Relaxed crystal structures

V3WO4(PO4)4 (P2), relaxed in r2SCAN+rVV10:
{"group": "P2", "cell": {"a": 6.087, "b": 4.149, "c": 12.181, "beta": 90.01}, "sites": [["V", "1a", 0, 0, 0], ["V", "2e", 0.5003, 0.4027, 0.2464], ["W", "1b", 0, 0.9978, 0.5], ["P", "1c", 0.5, 0.7048, 0], ["P", "1d", 0.5, 0.6876, 0.5], ["P", "2e", 0.0029, 0.6956, 0.246], ["O", "1a", 0, 0.3804, 0], ["O", "1b", 0, 0.4126, 0.5], ["O", "2e", 0.0471, 0.9167, 0.6506], ["O", "2e", 0.0516, 0.9192, 0.1507], ["O", "2e", 0.1971, 0.4895, 0.7748], ["O", "2e", 0.1996, 0.4933, 0.2786], ["O", "2e", 0.2991, 0.9154, 0.9753], ["O", "2e", 0.3038, 0.9189, 0.4754], ["O", "2e", 0.445, 0.4902, 0.5993], ["O", "2e", 0.4478, 0.4917, 0.099], ["O", "2e", 0.5001, 0.0211, 0.2491]]}

V3WO4(AsO4)4 (P2), relaxed in r2SCAN+rVV10:
{"group": "P2", "cell": {"a": 6.21, "b": 4.162, "c": 12.428, "beta": 89.99}, "sites": [["V", "1a", 0, 0, 0], ["V", "2e", 0.5008, 0.3702, 0.2466], ["W", "1b", 0, 0.997, 0.5], ["As", "1c", 0.5, 0.688, 0], ["As", "1d", 0.5, 0.6658, 0.5], ["As", "2e", 0.0044, 0.6767, 0.245], ["O", "1a", 0, 0.3802, 0], ["O", "1b", 0, 0.4111, 0.5], ["O", "2e", 0.0657, 0.9162, 0.6462], ["O", "2e", 0.0742, 0.9252, 0.1452], ["O", "2e", 0.207, 0.4544, 0.7893], ["O", "2e", 0.2113, 0.4615, 0.2916], ["O", "2e", 0.2883, 0.919, 0.9641], ["O", "2e", 0.2945, 0.9206, 0.4659], ["O", "2e", 0.4167, 0.4554, 0.6048], ["O", "2e", 0.4207, 0.4595, 0.1043], ["O", "2e", 0.5007, -0.0122, 0.2495]]}

V3WSb4O20 (P2), relaxed in r2SCAN+rVV10:
{"group": "P2", "cell": {"a": 6.394, "b": 4.213, "c": 12.773, "beta": 90.09}, "sites": [["V", "1a", 0, 0, 0], ["V", "2e", 0.5044, 0.3105, 0.2467], ["W", "1b", 0, 0.9873, 0.5], ["Sb", "1c", 0.5, 0.6585, 0], ["Sb", "1d", 0.5, 0.6188, 0.5], ["Sb", "2e", 0.0094, 0.6372, 0.2428], ["O", "1a", 0, 0.379, 0], ["O", "1b", 0, 0.398, 0.5], ["O", "2e", 0.0733, 0.8973, 0.6404], ["O", "2e", 0.0928, 0.9185, 0.1377], ["O", "2e", 0.2229, 0.3961, 0.7978], ["O", "2e", 0.2348, 0.4088, 0.3002], ["O", "2e", 0.2715, 0.9059, 0.955], ["O", "2e", 0.2828, 0.9065, 0.4621], ["O", "2e", 0.3954, 0.3999, 0.6153], ["O", "2e", 0.4074, 0.4062, 0.1134], ["O", "2e", 0.5024, -0.0676, 0.2489]]}

V3MoO4(AsO4)4 (P2), relaxed in r2SCAN+rVV10:
{"group": "P2", "cell": {"a": 6.171, "b": 4.252, "c": 12.335, "beta": 90.02}, "sites": [["V", "1a", 0, 0, 0], ["V", "2e", 0.4998, 0.3767, 0.2488], ["Mo", "1b", 0, 1.0163, 0.5], ["As", "1c", 0.5, 0.6912, 0], ["As", "1d", 0.5, 0.6804, 0.5], ["As", "2e", -0.0004, 0.6855, 0.2476], ["O", "1a", 0, 0.3718, 0], ["O", "1b", 0, 0.4126, 0.5], ["O", "2e", 0.0866, 0.9121, 0.6486], ["O", "2e", 0.0758, 0.9152, 0.1438], ["O", "2e", 0.2104, 0.4559, 0.7882], ["O", "2e", 0.209, 0.4584, 0.2866], ["O", "2e", 0.2897, 0.9174, 0.9624], ["O", "2e", 0.2953, 0.9099, 0.4563], ["O", "2e", 0.4249, 0.4526, 0.6049], ["O", "2e", 0.4254, 0.4621, 0.1048], ["O", "2e", 0.4983, 0.0054, 0.2478]]}

V3MoO4(PO4)4 (P2), relaxed in r2SCAN+rVV10:
{"group": "P2", "cell": {"a": 6.051, "b": 4.234, "c": 12.097, "beta": 90.02}, "sites": [["V", "1a", 0, 0, 0], ["V", "2e", 0.5005, 0.4109, 0.2489], ["Mo", "1b", 0, 1.0201, 0.5], ["P", "1c", 0.5, 0.7079, 0], ["P", "1d", 0.5, 0.6981, 0.5], ["P", "2e", -0.0001, 0.7028, 0.2476], ["O", "1a", 0, 0.3723, 0], ["O", "1b", 0, 0.4173, 0.5], ["O", "2e", 0.0588, 0.9177, 0.6548], ["O", "2e", 0.0532, 0.9119, 0.1482], ["O", "2e", 0.1993, 0.4921, 0.7773], ["O", "2e", 0.1999, 0.4974, 0.276], ["O", "2e", 0.3, 0.9164, 0.9739], ["O", "2e", 0.3062, 0.9131, 0.4699], ["O", "2e", 0.4453, 0.491, 0.5997], ["O", "2e", 0.448, 0.4982, 0.0999], ["O", "2e", 0.4991, 0.0388, 0.2489]]}

NbV3Sb4O20 (P2), relaxed in r2SCAN+rVV10:
{"group": "P2", "cell": {"a": 6.44, "b": 4.168, "c": 12.87, "beta": 90.04}, "sites": [["V", "1a", 0, 0, 0], ["V", "2e", 0.4995, 0.3278, 0.2474], ["Nb", "1b", 0, 1.0057, 0.5], ["Sb", "1c", 0.5, 0.6697, 0], ["Sb", "1d", 0.5, 0.6423, 0.5], ["Sb", "2e", -0.0004, 0.6552, 0.2456], ["O", "1a", 0, 0.3827, 0], ["O", "1b", 0, 0.4319, 0.5], ["O", "2e", 0.081, 0.9284, 0.6469], ["O", "2e", 0.0862, 0.9154, 0.1352], ["O", "2e", 0.2277, 0.4075, 0.7961], ["O", "2e", 0.2276, 0.414, 0.2914], ["O", "2e", 0.2737, 0.918, 0.9566], ["O", "2e", 0.2902, 0.9247, 0.459], ["O", "2e", 0.4108, 0.4111, 0.6162], ["O", "2e", 0.4139, 0.4113, 0.1112], ["O", "2e", 0.4977, -0.054, 0.2469]]}

TiV2WSb4O20 (P2), relaxed in r2SCAN+rVV10:
{"group": "P2", "cell": {"a": 6.56, "b": 4.013, "c": 12.944, "beta": 90.1}, "sites": [["Ti", "1a", 0, 0.0052, 0], ["V", "2e", 0.5079, 0.3208, 0.2452], ["W", "1b", 0, 0.9619, 0.5], ["Sb", "1c", 0.5, 0.6714, 0], ["Sb", "1d", 0.5, 0.6188, 0.5], ["Sb", "2e", 0.0181, 0.6251, 0.2398], ["O", "1a", 0, 0.4336, 0], ["O", "1b", 0, 0.3966, 0.5], ["O", "2e", 0.0619, 0.88, 0.6398], ["O", "2e", 0.0856, 0.9585, 0.1475], ["O", "2e", 0.2237, 0.3948, 0.7882], ["O", "2e", 0.2417, 0.4083, 0.3], ["O", "2e", 0.2841, 0.934, 0.9571], ["O", "2e", 0.2817, 0.9068, 0.4661], ["O", "2e", 0.4058, 0.3864, 0.6134], ["O", "2e", 0.4171, 0.4105, 0.1153], ["O", "2e", 0.5043, -0.0765, 0.2483]]}
